Relaxed point defects in PrRh3Ge7 (R-3c)

Each is one defect in a periodic cell, named by the atoms that it adds and removes. Nearby atoms may have rearranged, and its site needn't be the most stable one. Unless it was free, the lattice is the bulk crystal's, which may come from another functional.

One interstitial H atom (Ge14HPr2Rh6), relaxed in r2SCAN with the lattice free:
23
Lattice="-3.9746 -6.9015 -0.0033 -8.0113 0.0357 0.0098 -0.0119 4.6045 -6.9013" pbc="T T T"
Ge -4.714 0.897 -6.287
Ge -2.431 2.425 -6.269
Ge -4.921 3.728 -6.269
H -8.304 2.64 -5.271
Rh -6.778 -2.123 -5.188
Ge -8.012 0.033 -5.19
Rh -2.509 0.029 -5.185
Rh -6.709 2.181 -5.24
Ge -10.393 -2.31 -4.078
Ge -4.756 -0.743 -4.124
Ge -5.036 -3.39 -3.925
Pr -8.02 -4.554 -3.461
Ge -7.295 -1.353 -2.813
Ge -1.607 0.122 -2.834
Ge -7.142 1.423 -2.826
Rh -5.243 -4.46 -1.729
Rh -9.485 -2.241 -1.722
Ge -3.977 -2.236 -1.652
Rh -5.274 -0.084 -1.741
Ge -7.123 -5.911 -0.657
Ge -7.245 -3.153 -0.683
Ge -9.614 -4.627 -0.645
Pr -3.989 -6.883 -0.006
